Relaxed structures from a DFT study of O2 on Se's site in free-standing monolayer 2H-MoSe2

They can include metastable forms and reference structures, such as a clean host or a free molecule. Learned potentials proposed many of the starting structures, and made any amorphous part.

A slab (Mo36O2Se71, charge +2), relaxed in r2SCAN+rVV10:
109
Lattice="19.822 0 0 -9.911 17.1663 0 0 0 19" pbc="T T F"
Se 0.062 1.947 7.687
Se 3.342 1.906 7.868
Se 6.621 1.905 7.926
Se 9.911 1.912 7.947
Se 16.439 1.979 7.934
Se -1.656 4.772 7.889
Se 1.667 4.786 7.877
Se 4.972 4.781 7.921
Se 8.27 4.768 7.943
Se 14.854 4.797 7.948
Se 0.001 7.642 7.927
Se 3.31 7.633 7.926
Se 6.61 7.631 7.944
Se -1.652 10.492 7.944
Se 1.647 10.495 7.941
Se 4.954 10.487 7.945
Se -3.305 13.349 7.948
Se 6.592 13.334 7.948
Se 0.002 13.355 7.946
Se 8.282 16.116 7.943
Se -8.27 16.202 7.907
Se -4.941 16.21 7.925
Se -1.642 16.207 7.939
Se 4.943 16.213 7.926
Se 13.198 1.905 7.957
Se 11.559 4.772 7.959
Se -3.309 7.627 7.954
Se 9.917 7.633 7.957
Se 13.216 7.639 7.951
Se -4.955 10.495 7.957
Se 8.268 10.481 7.957
Se 11.566 10.484 7.958
Se -6.604 13.348 7.951
Se 3.305 13.349 7.953
Se 9.931 13.331 7.958
Se 1.651 16.214 7.958
Mo 1.652 2.84 9.468
Mo 3.284 0.003 9.556
Mo 6.617 0.002 9.59
Mo 9.904 0.007 9.609
Mo 0.099 0.107 9.573
Mo -1.555 2.915 9.562
Mo 4.955 2.869 9.566
Mo 8.25 2.859 9.601
Mo 11.556 2.856 9.614
Mo 14.811 2.913 9.613
Mo -3.272 5.702 9.6
Mo -0.005 5.709 9.561
Mo 3.293 5.712 9.568
Mo 6.615 5.719 9.596
Mo 9.906 5.728 9.614
Mo 13.209 5.742 9.614
Mo -4.959 8.588 9.615
Mo -1.651 8.58 9.6
Mo 1.662 8.576 9.591
Mo 4.952 8.58 9.6
Mo 8.256 8.575 9.614
Mo 11.573 8.581 9.619
Mo -3.296 11.444 9.611
Mo -0.003 11.447 9.605
Mo 3.301 11.432 9.605
Mo 6.607 11.429 9.61
Mo 9.922 11.441 9.617
Mo 13.21 11.446 9.619
Mo 8.255 14.226 9.614
Mo -8.242 14.32 9.612
Mo -4.957 14.319 9.602
Mo -1.655 14.305 9.605
Mo 1.653 14.301 9.61
Mo 4.953 14.325 9.612
Mo 6.534 17.123 9.626
Mo 3.311 17.154 9.62
O 18.172 0.966 9.694
O 0.187 2.003 10.516
Se 3.255 1.926 11.196
Se 6.583 1.911 11.249
Se 1.632 4.699 11.196
Se 4.944 4.762 11.236
Se 0.01 7.608 11.24
Se 3.297 7.604 11.249
Se -4.966 16.24 11.238
Se 9.896 1.91 11.27
Se 13.2 1.905 11.28
Se 16.44 1.997 11.284
Se -1.598 4.739 11.268
Se 8.252 4.764 11.267
Se 11.558 4.772 11.271
Se 14.866 4.803 11.272
Se -3.292 7.618 11.258
Se 6.597 7.619 11.265
Se 9.911 7.629 11.277
Se 13.221 7.635 11.285
Se -4.949 10.497 11.274
Se -1.645 10.482 11.267
Se 1.646 10.477 11.26
Se 4.95 10.478 11.268
Se 8.26 10.48 11.273
Se 11.569 10.486 11.282
Se 3.303 13.341 11.265
Se 6.59 13.325 11.275
Se 9.939 13.346 11.279
Se -6.597 13.365 11.273
Se -3.308 13.358 11.265
Se -0.003 13.351 11.267
Se 8.296 16.101 11.275
Se -1.657 16.214 11.264
Se 1.641 16.21 11.27
Se 4.937 16.203 11.313
Se -8.255 16.275 11.263

A slab (Mo36O2Se71, charge +2), relaxed in r2SCAN+rVV10:
109
Lattice="19.822 0 0 -9.911 17.1663 0 0 0 19" pbc="T T F"
Se -0.024 1.883 7.548
Se -8.261 16.186 7.717
Se 8.242 16.174 7.705
Se 3.296 1.914 7.768
Se 6.584 1.923 7.825
Se 9.908 1.906 7.812
Se 13.219 1.908 7.802
Se 16.498 1.915 7.762
Se 4.975 4.789 7.824
Se 8.275 4.765 7.812
Se 11.573 4.762 7.806
Se 14.882 4.774 7.819
Se -3.29 7.607 7.838
Se 6.611 7.632 7.829
Se 9.919 7.624 7.804
Se 13.223 7.622 7.807
Se -4.951 10.474 7.805
Se -1.648 10.459 7.84
Se 4.955 10.476 7.828
Se 8.26 10.479 7.793
Se 11.568 10.477 7.786
Se -6.605 13.334 7.769
Se -3.302 13.337 7.796
Se -0.003 13.331 7.818
Se 3.294 13.326 7.809
Se 6.598 13.332 7.774
Se 9.91 13.326 7.757
Se -4.951 16.201 7.769
Se -1.657 16.209 7.802
Se 1.645 16.203 7.803
Se 4.94 16.197 7.769
Se -1.599 4.76 7.909
Se 0.016 7.548 7.95
Se 3.3 7.645 7.87
Se 1.643 10.463 7.858
Se 1.7 4.755 8.009
Mo 19.789 0.045 9.307
Mo 1.514 2.644 9.405
Mo 18.216 2.749 9.389
Mo 9.915 11.44 9.439
Mo 13.209 11.442 9.447
Mo -4.97 14.301 9.436
Mo 4.963 14.298 9.442
Mo 8.263 14.304 9.408
Mo 11.552 14.305 9.407
Mo -6.63 17.158 9.403
Mo 3.312 17.159 9.449
Mo 6.625 17.156 9.398
Mo 4.915 2.885 9.483
Mo 8.256 2.861 9.472
Mo 11.572 2.856 9.467
Mo 14.886 2.853 9.462
Mo 6.641 5.719 9.484
Mo 9.926 5.718 9.467
Mo 13.218 5.717 9.469
Mo 16.511 5.708 9.511
Mo -1.677 8.572 9.527
Mo 4.975 8.589 9.509
Mo 8.275 8.586 9.469
Mo 11.57 8.581 9.459
Mo 14.865 8.572 9.477
Mo -3.314 11.44 9.468
Mo -0.007 11.437 9.498
Mo 3.307 11.436 9.492
Mo 6.622 11.449 9.458
Mo -1.662 14.301 9.462
Mo 1.652 14.299 9.467
Mo -3.324 17.159 9.453
Mo -0.005 17.161 9.463
Mo 3.428 5.775 9.555
Mo 1.645 8.591 9.554
Mo 0.019 5.696 9.716
O -0.067 1.771 10.363
O 0.933 3.919 10.839
Se 8.305 16.247 11.038
Se -8.331 16.255 11.03
Se 3.218 1.875 11.083
Se 6.585 1.893 11.117
Se 9.913 1.899 11.125
Se 13.232 1.891 11.119
Se 16.58 1.862 11.088
Se 14.847 4.745 11.141
Se 8.294 4.76 11.138
Se 11.571 4.759 11.13
Se 6.654 7.635 11.145
Se 9.928 7.631 11.124
Se 13.205 7.626 11.129
Se -4.975 10.496 11.121
Se 4.99 10.521 11.143
Se 8.279 10.504 11.117
Se 11.561 10.497 11.109
Se -6.633 13.366 11.091
Se -3.328 13.36 11.114
Se -0.009 13.366 11.133
Se 3.319 13.366 11.124
Se 6.631 13.373 11.098
Se 9.911 13.364 11.077
Se -4.996 16.208 11.09
Se -1.668 16.212 11.117
Se 1.658 16.213 11.117
Se 4.987 16.213 11.086
Se -1.729 4.65 11.178
Se 5.051 4.749 11.179
Se -3.342 7.62 11.172
Se -0.071 7.711 11.244
Se 3.349 7.722 11.235
Se -1.68 10.512 11.156
Se 1.649 10.528 11.177
Se 1.908 5.292 11.452

A slab (Mo36O2Se71, charge +2, net moment 2 μB), relaxed in r2SCAN+rVV10:
109
Lattice="19.822 0 0 -9.911 17.1663 0 0 0 19" pbc="T T F"
Se 0 1.882 7.568
Se 16.525 1.929 7.748
Se 9.905 13.322 7.739
Se -8.256 16.183 7.71
Se 4.943 16.213 7.747
Se 8.245 16.178 7.688
Se 3.28 1.922 7.808
Se 6.579 1.929 7.821
Se 9.901 1.919 7.8
Se 13.223 1.922 7.784
Se -1.604 4.773 7.835
Se 4.933 4.786 7.85
Se 8.252 4.772 7.817
Se 11.565 4.765 7.797
Se 14.877 4.773 7.792
Se -3.296 7.61 7.803
Se 0.001 7.635 7.841
Se 3.296 7.626 7.844
Se 6.6 7.615 7.824
Se 9.906 7.617 7.797
Se 13.219 7.62 7.791
Se -4.958 10.474 7.777
Se -1.654 10.491 7.79
Se 1.65 10.482 7.811
Se 4.95 10.477 7.796
Se 8.255 10.472 7.777
Se 11.563 10.468 7.77
Se -6.606 13.334 7.751
Se -3.301 13.345 7.765
Se 3.298 13.348 7.774
Se 6.599 13.333 7.751
Se -0.005 13.354 7.78
Se -4.947 16.202 7.752
Se -1.656 16.226 7.782
Se 1.648 16.22 7.777
Se 1.665 4.715 8.054
Mo 19.789 0.031 9.301
Mo 9.912 0.003 9.445
Mo 13.223 0.007 9.428
Mo -1.576 2.769 9.377
Mo 14.895 2.862 9.44
Mo -4.952 8.575 9.45
Mo 11.563 8.575 9.446
Mo -3.315 11.447 9.435
Mo 6.612 11.446 9.434
Mo 9.913 11.436 9.422
Mo 13.206 11.441 9.425
Mo -4.961 14.298 9.415
Mo -1.662 14.312 9.434
Mo 1.651 14.311 9.435
Mo 4.965 14.309 9.415
Mo 8.261 14.306 9.39
Mo 11.547 14.293 9.392
Mo -6.612 17.136 9.4
Mo -3.323 17.157 9.443
Mo 6.628 17.162 9.38
Mo 1.497 2.618 9.498
Mo 4.93 2.872 9.499
Mo 8.253 2.866 9.471
Mo 11.571 2.859 9.455
Mo 6.608 5.712 9.494
Mo 9.92 5.716 9.465
Mo 13.219 5.717 9.454
Mo 16.523 5.701 9.467
Mo -1.671 8.603 9.47
Mo 1.641 8.599 9.5
Mo 4.961 8.594 9.483
Mo 8.262 8.584 9.459
Mo -0.005 11.456 9.451
Mo 3.305 11.456 9.451
Mo -0.022 5.807 9.564
Mo 3.367 5.784 9.57
O -0.094 1.735 10.375
Se -8.327 16.235 11.023
Se 8.297 16.244 11.027
Se 3.288 1.808 11.103
Se 6.602 1.884 11.125
Se 9.917 1.901 11.116
Se 13.243 1.902 11.1
Se 16.596 1.879 11.065
Se -1.647 4.683 11.116
Se 8.28 4.765 11.139
Se 11.576 4.76 11.121
Se 14.87 4.753 11.117
Se -3.318 7.618 11.123
Se 6.629 7.64 11.136
Se 9.919 7.632 11.117
Se 13.216 7.628 11.11
Se -4.969 10.496 11.095
Se -1.674 10.526 11.112
Se 1.649 10.536 11.126
Se 4.97 10.527 11.115
Se 8.268 10.507 11.1
Se 11.561 10.493 11.092
Se -6.628 13.36 11.071
Se -3.318 13.357 11.088
Se -0.007 13.372 11.099
Se 3.317 13.377 11.093
Se 6.625 13.372 11.074
Se 9.904 13.358 11.062
Se -4.98 16.186 11.084
Se -1.659 16.213 11.099
Se 1.665 16.217 11.095
Se 4.986 16.223 11.064
O 1.15 3.608 11.194
Se 4.987 4.755 11.191
Se -0.061 7.743 11.183
Se 3.33 7.726 11.197
Se 1.706 5.264 11.432

A slab (Mo36O2Se71, charge +2, net moment 2 μB), relaxed in r2SCAN+rVV10:
109
Lattice="19.822 0 0 -9.911 17.1663 0 0 0 19" pbc="T T F"
Se 0.059 1.941 7.69
Se 3.335 1.909 7.873
Se 6.619 1.909 7.927
Se 9.909 1.911 7.948
Se 16.446 1.977 7.94
Se -1.661 4.77 7.897
Se 1.67 4.793 7.873
Se 4.975 4.778 7.923
Se 8.268 4.77 7.948
Se 0.003 7.641 7.927
Se 3.311 7.637 7.927
Se 6.614 7.634 7.948
Se -1.654 10.49 7.947
Se 1.651 10.496 7.941
Se 4.959 10.486 7.948
Se -3.305 13.348 7.947
Se 0.001 13.351 7.946
Se 8.284 16.114 7.94
Se -8.262 16.202 7.898
Se -4.943 16.208 7.928
Se -1.647 16.207 7.941
Se 4.942 16.203 7.918
Se 13.196 1.906 7.954
Se 11.56 4.777 7.964
Se 14.855 4.796 7.959
Se -3.308 7.629 7.957
Se 9.918 7.632 7.963
Se 13.213 7.636 7.962
Se -4.955 10.49 7.963
Se 8.266 10.482 7.964
Se 11.569 10.484 7.962
Se -6.609 13.347 7.957
Se 3.304 13.347 7.955
Se 6.598 13.335 7.954
Se 9.93 13.326 7.96
Se 1.649 16.214 7.954
Mo 1.644 2.855 9.468
Mo 3.285 0.004 9.559
Mo 6.611 0.008 9.591
Mo 9.902 0.006 9.607
Mo 0.104 0.082 9.567
Mo -1.528 2.909 9.566
Mo 4.95 2.861 9.569
Mo 8.252 2.859 9.604
Mo 11.552 2.861 9.616
Mo 14.806 2.901 9.617
Mo -3.276 5.713 9.61
Mo -0.005 5.703 9.559
Mo 3.302 5.716 9.569
Mo 6.612 5.724 9.6
Mo 9.905 5.725 9.62
Mo 13.214 5.737 9.624
Mo -1.645 8.577 9.603
Mo 1.662 8.581 9.591
Mo 4.952 8.576 9.604
Mo 8.26 8.575 9.62
Mo 11.569 8.586 9.627
Mo 14.865 8.582 9.623
Mo -3.298 11.446 9.614
Mo -0.002 11.443 9.605
Mo 3.305 11.432 9.607
Mo 6.602 11.433 9.616
Mo 9.925 11.435 9.624
Mo 13.214 11.442 9.623
Mo 8.265 14.231 9.618
Mo -8.252 14.333 9.611
Mo -4.956 14.312 9.603
Mo -1.653 14.302 9.606
Mo 1.65 14.303 9.609
Mo 4.951 14.321 9.613
Mo 6.527 17.119 9.618
Mo 3.316 17.153 9.613
O 18.174 0.955 9.693
O 0.177 2.009 10.514
Se 3.245 1.926 11.197
Se 1.639 4.706 11.197
Se 4.944 4.76 11.238
Se 0.016 7.605 11.239
Se -4.967 16.237 11.239
Se 6.583 1.912 11.251
Se 9.896 1.908 11.272
Se 13.191 1.901 11.278
Se 16.444 1.989 11.272
Se -1.593 4.741 11.269
Se 8.248 4.763 11.27
Se 11.556 4.77 11.278
Se 14.875 4.798 11.281
Se -3.287 7.623 11.269
Se 3.296 7.604 11.251
Se 6.598 7.621 11.27
Se 9.91 7.628 11.284
Se 13.218 7.635 11.291
Se -4.946 10.495 11.279
Se -1.645 10.482 11.268
Se 1.649 10.48 11.262
Se 4.95 10.476 11.272
Se 8.258 10.482 11.278
Se 11.57 10.489 11.291
Se -0.001 13.35 11.267
Se 3.299 13.342 11.265
Se 6.59 13.332 11.279
Se 9.942 13.343 11.281
Se -6.603 13.368 11.27
Se -3.306 13.36 11.268
Se 8.293 16.106 11.272
Se -1.661 16.214 11.262
Se 1.642 16.212 11.265
Se 4.935 16.2 11.31
Se -8.252 16.276 11.269

A slab (Mo36O2Se71), relaxed in r2SCAN+rVV10:
109
Lattice="19.822 0 0 -9.911 17.1663 0 0 0 19" pbc="T T F"
Se 0.09 1.958 7.688
Se 3.334 1.914 7.904
Se 16.427 1.987 7.927
Se -1.659 4.777 7.904
Se 1.674 4.789 7.904
Se 8.284 16.091 7.927
Se -8.254 16.2 7.904
Se 4.942 16.204 7.94
Se 6.617 1.907 7.959
Se 9.905 1.907 7.976
Se 13.192 1.909 7.974
Se 4.969 4.775 7.954
Se 8.263 4.77 7.977
Se 11.559 4.773 7.983
Se 14.85 4.799 7.968
Se -3.303 7.63 7.974
Se 0.002 7.64 7.95
Se 3.309 7.635 7.959
Se 6.612 7.63 7.977
Se 9.913 7.63 7.985
Se 13.214 7.641 7.979
Se -4.953 10.491 7.982
Se -1.652 10.493 7.973
Se 1.653 10.493 7.972
Se 4.954 10.483 7.976
Se 8.262 10.483 7.984
Se 11.573 10.483 7.98
Se -3.301 13.349 7.973
Se 3.303 13.349 7.979
Se 6.598 13.33 7.974
Se 9.931 13.321 7.969
Se -6.606 13.35 7.974
Se 0 13.351 7.975
Se -4.944 16.207 7.951
Se -1.648 16.21 7.972
Se 1.65 16.212 7.979
Mo 1.625 2.844 9.498
Mo 3.287 0.003 9.577
Mo 6.604 0.004 9.619
Mo 9.907 0.002 9.633
Mo 0.086 0.072 9.553
O 18.178 0.957 9.621
Mo -1.546 2.898 9.553
Mo 4.952 2.861 9.601
Mo 8.252 2.86 9.631
Mo 11.55 2.859 9.636
Mo 14.822 2.904 9.623
Mo -3.28 5.708 9.618
Mo -0.005 5.703 9.577
Mo 3.303 5.717 9.601
Mo 6.606 5.72 9.628
Mo 9.909 5.722 9.64
Mo 13.212 5.741 9.637
Mo -4.952 8.581 9.638
Mo -1.646 8.579 9.623
Mo 1.655 8.576 9.619
Mo 4.952 8.575 9.631
Mo 8.259 8.579 9.64
Mo 11.566 8.584 9.643
Mo -6.606 11.447 9.638
Mo -3.301 11.445 9.635
Mo 0.001 11.442 9.631
Mo 3.305 11.438 9.633
Mo 6.601 11.432 9.636
Mo 9.926 11.431 9.637
Mo 8.275 14.244 9.624
Mo -8.258 14.331 9.619
Mo -4.955 14.311 9.624
Mo -1.652 14.305 9.631
Mo 1.65 14.303 9.634
Mo 4.954 14.318 9.631
Mo 6.548 17.131 9.617
Mo 3.315 17.157 9.631
O 0.167 2.003 10.544
Se 3.237 1.921 11.22
Se 1.631 4.701 11.22
Se 6.584 1.908 11.278
Se 9.899 1.906 11.293
Se 13.207 1.909 11.287
Se 16.463 1.989 11.3
Se -1.602 4.72 11.268
Se 4.94 4.758 11.268
Se 8.251 4.765 11.292
Se 11.562 4.77 11.294
Se 14.871 4.792 11.285
Se -3.286 7.613 11.282
Se 0.007 7.597 11.261
Se 3.294 7.607 11.277
Se 6.602 7.622 11.292
Se 9.91 7.628 11.299
Se 13.22 7.637 11.302
Se -4.95 10.493 11.294
Se -1.647 10.482 11.287
Se 1.65 10.479 11.285
Se 4.95 10.479 11.293
Se 8.261 10.488 11.295
Se 11.573 10.49 11.302
Se -0.002 13.349 11.29
Se 3.305 13.35 11.287
Se 6.606 13.343 11.287
Se 9.934 13.342 11.286
Se -6.611 13.373 11.283
Se -3.308 13.358 11.288
Se 8.303 16.122 11.301
Se -4.978 16.233 11.262
Se -1.661 16.215 11.285
Se 1.652 16.213 11.287
Se 4.956 16.212 11.312
Se -8.275 16.279 11.268

A slab (Mo36O2Se71), relaxed in r2SCAN+rVV10:
109
Lattice="19.822 0 0 -9.911 17.1663 0 0 0 19" pbc="T T F"
Se 0.011 1.934 6.978
Se 3.307 1.925 7.215
Se 16.524 1.944 7.197
Se -1.659 4.766 7.217
Se 1.667 4.772 7.21
Se 6.593 13.333 7.243
Se 9.93 13.329 7.239
Se -8.256 16.21 7.199
Se 4.931 16.206 7.227
Se 8.273 16.209 7.234
Se 6.609 1.914 7.271
Se 9.914 1.913 7.287
Se 13.222 1.914 7.274
Se 4.967 4.775 7.261
Se 8.265 4.771 7.289
Se 11.565 4.771 7.289
Se 14.861 4.777 7.264
Se -3.306 7.628 7.274
Se -0.001 7.639 7.25
Se 3.306 7.627 7.27
Se 6.612 7.63 7.285
Se 9.915 7.629 7.293
Se 13.216 7.631 7.292
Se -4.958 10.491 7.289
Se -1.656 10.493 7.282
Se 1.65 10.491 7.277
Se 4.953 10.482 7.279
Se 8.262 10.487 7.285
Se 11.569 10.484 7.287
Se 3.299 13.349 7.276
Se -6.612 13.355 7.276
Se -3.306 13.353 7.282
Se -0.004 13.353 7.282
Se -4.948 16.214 7.252
Se -1.652 16.216 7.281
Se 1.645 16.216 7.276
Mo 16.497 0.038 8.849
Mo 0.045 0.149 8.781
Mo -1.541 2.801 8.796
Mo 1.554 2.817 8.795
Mo 3.281 0.013 8.873
Mo 6.595 0.008 8.926
Mo 9.912 0.004 8.939
Mo 4.934 2.868 8.908
Mo 8.254 2.862 8.941
Mo 11.574 2.862 8.941
Mo 14.906 2.868 8.908
Mo -3.292 5.701 8.912
Mo 0.004 5.701 8.874
Mo 3.296 5.701 8.908
Mo 6.604 5.721 8.938
Mo 13.224 5.719 8.943
Mo -4.949 8.579 8.944
Mo -1.648 8.572 8.927
Mo 1.649 8.572 8.924
Mo 4.952 8.576 8.937
Mo 8.26 8.583 8.946
Mo -3.307 11.447 8.942
Mo 0 11.443 8.937
Mo 3.305 11.441 8.934
Mo 6.602 11.45 8.929
Mo -6.612 11.452 8.943
Mo 9.919 11.454 8.933
Mo -4.965 14.32 8.927
Mo -1.656 14.309 8.939
Mo 1.652 14.31 8.934
Mo 4.969 14.317 8.911
Mo 8.273 14.265 8.88
Mo 11.539 14.338 8.906
Mo 3.316 17.164 8.919
Mo 9.915 5.722 8.95
Mo 11.566 8.584 8.951
O 0.018 1.921 9.815
Se 8.316 16.276 10.377
Se 3.201 1.922 10.516
Se 16.632 1.913 10.523
Se -1.603 4.672 10.519
Se 1.611 4.68 10.521
Se -8.322 16.313 10.528
Se 6.575 1.913 10.583
Se 9.915 1.909 10.597
Se 13.256 1.907 10.576
Se 4.934 4.757 10.579
Se 8.253 4.766 10.601
Se 11.574 4.764 10.603
Se 14.895 4.754 10.583
Se -3.286 7.6 10.585
Se 0.002 7.587 10.565
Se 3.289 7.6 10.58
Se 6.601 7.627 10.599
Se 9.911 7.631 10.607
Se 13.224 7.625 10.604
Se -4.957 10.494 10.6
Se -1.65 10.48 10.59
Se 1.652 10.479 10.588
Se 4.955 10.489 10.592
Se 8.259 10.503 10.591
Se 11.562 10.501 10.602
Se -6.634 13.389 10.579
Se -3.316 13.363 10.592
Se 0.001 13.354 10.593
Se 3.319 13.362 10.579
Se 6.624 13.373 10.572
Se 9.908 13.379 10.578
Se -4.995 16.24 10.567
Se -1.663 16.221 10.59
Se 1.664 16.219 10.588
Se 4.995 16.235 10.559
O 8.31 16.276 12.022

A slab (Mo36O2Se71, charge +1, net moment 1 μB), relaxed in r2SCAN+rVV10:
109
Lattice="19.822 0 0 -9.911 17.1663 0 0 0 19" pbc="T T F"
Se 0.059 1.942 7.693
Se 3.338 1.911 7.877
Se 6.621 1.908 7.931
Se 16.445 1.978 7.94
Se -1.66 4.774 7.901
Se 1.672 4.79 7.879
Se 4.973 4.778 7.926
Se 0.001 7.641 7.929
Se 3.312 7.638 7.931
Se 1.653 10.494 7.944
Se 0 13.351 7.949
Se 8.285 16.115 7.943
Se -8.261 16.201 7.907
Se -4.943 16.207 7.93
Se -1.645 16.21 7.944
Se 4.94 16.204 7.924
Se 9.908 1.911 7.952
Se 13.195 1.909 7.958
Se 8.268 4.773 7.951
Se 11.561 4.775 7.966
Se 14.852 4.796 7.961
Se -3.306 7.629 7.959
Se 6.616 7.632 7.951
Se 9.916 7.631 7.966
Se 13.213 7.639 7.963
Se -4.957 10.49 7.965
Se -1.653 10.492 7.95
Se 4.957 10.484 7.951
Se 8.266 10.483 7.965
Se 11.57 10.483 7.965
Se -6.607 13.349 7.959
Se -3.302 13.348 7.952
Se 3.304 13.349 7.956
Se 6.599 13.332 7.956
Se 9.929 13.324 7.964
Se 1.651 16.213 7.957
Mo 1.644 2.85 9.473
Mo 3.29 0.006 9.561
Mo 6.609 0.005 9.593
Mo 9.906 0.004 9.609
Mo 0.102 0.088 9.571
Mo -1.535 2.911 9.567
Mo 4.953 2.862 9.571
Mo 8.253 2.864 9.605
Mo 11.55 2.86 9.617
Mo 14.811 2.903 9.618
Mo -3.279 5.711 9.61
Mo -0.001 5.705 9.561
Mo 3.302 5.716 9.571
Mo 6.61 5.721 9.602
Mo 9.909 5.723 9.621
Mo 13.212 5.74 9.624
Mo -4.955 8.582 9.623
Mo -1.645 8.58 9.604
Mo 1.659 8.578 9.593
Mo 4.955 8.575 9.605
Mo 8.26 8.579 9.621
Mo 11.567 8.583 9.628
Mo -6.608 11.446 9.624
Mo -3.301 11.444 9.615
Mo 0.001 11.442 9.607
Mo 3.305 11.436 9.608
Mo 6.603 11.431 9.616
Mo 9.925 11.432 9.625
Mo 8.263 14.235 9.619
Mo -8.251 14.326 9.614
Mo -4.955 14.313 9.605
Mo -1.652 14.307 9.607
Mo 1.649 14.302 9.61
Mo 4.953 14.317 9.614
Mo 6.53 17.121 9.621
Mo 3.313 17.157 9.616
O 18.173 0.958 9.693
O 0.176 2.004 10.518
Se 3.248 1.927 11.199
Se 1.639 4.705 11.198
Se 4.943 4.76 11.239
Se 0.013 7.606 11.241
Se -4.967 16.236 11.241
Se 6.586 1.911 11.251
Se 9.895 1.908 11.271
Se 13.192 1.904 11.278
Se 16.445 1.99 11.277
Se -1.594 4.744 11.267
Se 8.25 4.766 11.27
Se 11.559 4.77 11.278
Se 14.87 4.798 11.279
Se -3.286 7.622 11.268
Se 3.297 7.607 11.251
Se 6.601 7.62 11.269
Se 9.908 7.627 11.282
Se 13.218 7.637 11.289
Se -4.949 10.494 11.278
Se -1.645 10.485 11.267
Se 1.651 10.478 11.261
Se 4.948 10.475 11.27
Se 8.258 10.484 11.279
Se 11.572 10.487 11.289
Se -0.003 13.349 11.266
Se 3.3 13.344 11.265
Se 6.592 13.329 11.277
Se 9.939 13.341 11.281
Se -6.601 13.369 11.272
Se -3.304 13.358 11.267
Se 8.293 16.107 11.274
Se -1.66 16.217 11.262
Se 1.644 16.21 11.267
Se 4.934 16.199 11.307
Se -8.25 16.274 11.267

A slab (Mo36O2Se71, charge +1, net moment 1 μB), relaxed in r2SCAN+rVV10:
109
Lattice="19.822 0 0 -9.911 17.1663 0 0 0 19" pbc="T T F"
Se 0.014 1.934 6.981
Se 3.31 1.922 7.22
Se 16.521 1.946 7.198
Se -1.659 4.765 7.222
Se 1.667 4.774 7.215
Se 6.589 13.333 7.248
Se 9.934 13.328 7.243
Se -8.256 16.21 7.205
Se 4.931 16.205 7.231
Se 8.272 16.206 7.241
Se 6.61 1.914 7.279
Se 9.915 1.912 7.296
Se 13.219 1.912 7.281
Se 4.969 4.775 7.268
Se 8.264 4.768 7.296
Se 11.563 4.772 7.298
Se 14.862 4.777 7.271
Se -3.307 7.629 7.282
Se 0.002 7.639 7.257
Se 3.306 7.626 7.275
Se 6.61 7.63 7.294
Se 9.917 7.627 7.303
Se 13.215 7.628 7.299
Se -4.956 10.491 7.299
Se -1.657 10.491 7.289
Se 1.649 10.493 7.286
Se 4.955 10.482 7.287
Se 8.262 10.482 7.291
Se 11.568 10.484 7.296
Se 3.297 13.346 7.283
Se -6.611 13.352 7.283
Se -3.307 13.354 7.291
Se -0.002 13.353 7.292
Se -4.946 16.214 7.261
Se -1.652 16.213 7.289
Se 1.643 16.217 7.285
Mo 0.045 0.154 8.788
Mo -1.541 2.797 8.8
Mo 1.557 2.817 8.799
Mo 3.279 0.011 8.881
Mo 6.598 0.009 8.936
Mo 9.908 0.002 8.95
Mo 16.493 0.044 8.852
Mo 4.934 2.867 8.916
Mo 14.904 2.865 8.915
Mo -3.29 5.701 8.919
Mo 0.003 5.7 8.88
Mo 3.297 5.7 8.915
Mo 6.607 5.721 8.948
Mo -1.647 8.57 8.935
Mo 1.652 8.573 8.932
Mo 4.949 8.574 8.947
Mo -0.004 11.442 8.947
Mo 3.306 11.439 8.944
Mo 6.607 11.451 8.938
Mo 9.914 11.454 8.942
Mo -4.968 14.321 8.937
Mo -1.655 14.307 8.949
Mo 1.655 14.312 8.945
Mo 4.966 14.316 8.921
Mo 8.273 14.255 8.885
Mo 11.54 14.337 8.913
Mo 3.318 17.16 8.927
Mo 8.254 2.86 8.951
Mo 11.575 2.864 8.95
Mo 9.911 5.72 8.961
Mo 13.224 5.717 8.952
Mo -4.953 8.577 8.954
Mo 8.261 8.58 8.956
Mo 11.569 8.584 8.961
Mo -3.304 11.448 8.952
Mo -6.612 11.451 8.952
O 0.022 1.921 9.821
Se 8.31 16.266 10.378
Se 3.2 1.922 10.525
Se 16.633 1.914 10.53
Se -1.601 4.666 10.526
Se 1.611 4.679 10.527
Se -8.325 16.315 10.537
Se 6.573 1.914 10.594
Se 9.916 1.909 10.608
Se 13.256 1.905 10.586
Se 4.934 4.756 10.589
Se 8.252 4.763 10.614
Se 11.573 4.765 10.615
Se 14.899 4.752 10.592
Se -3.286 7.599 10.595
Se 0.004 7.585 10.574
Se 3.288 7.597 10.591
Se 6.599 7.626 10.61
Se 9.913 7.63 10.619
Se 13.224 7.622 10.616
Se -4.955 10.493 10.611
Se -1.651 10.476 10.603
Se 1.651 10.479 10.599
Se 4.958 10.489 10.602
Se 8.259 10.499 10.603
Se 11.56 10.502 10.613
Se -6.635 13.387 10.59
Se -3.318 13.364 10.604
Se 0.003 13.353 10.604
Se 3.319 13.36 10.592
Se 6.622 13.374 10.583
Se 9.91 13.38 10.588
Se -4.994 16.242 10.576
Se -1.665 16.219 10.603
Se 1.664 16.222 10.6
Se 4.998 16.236 10.569
O 8.292 16.258 12.019
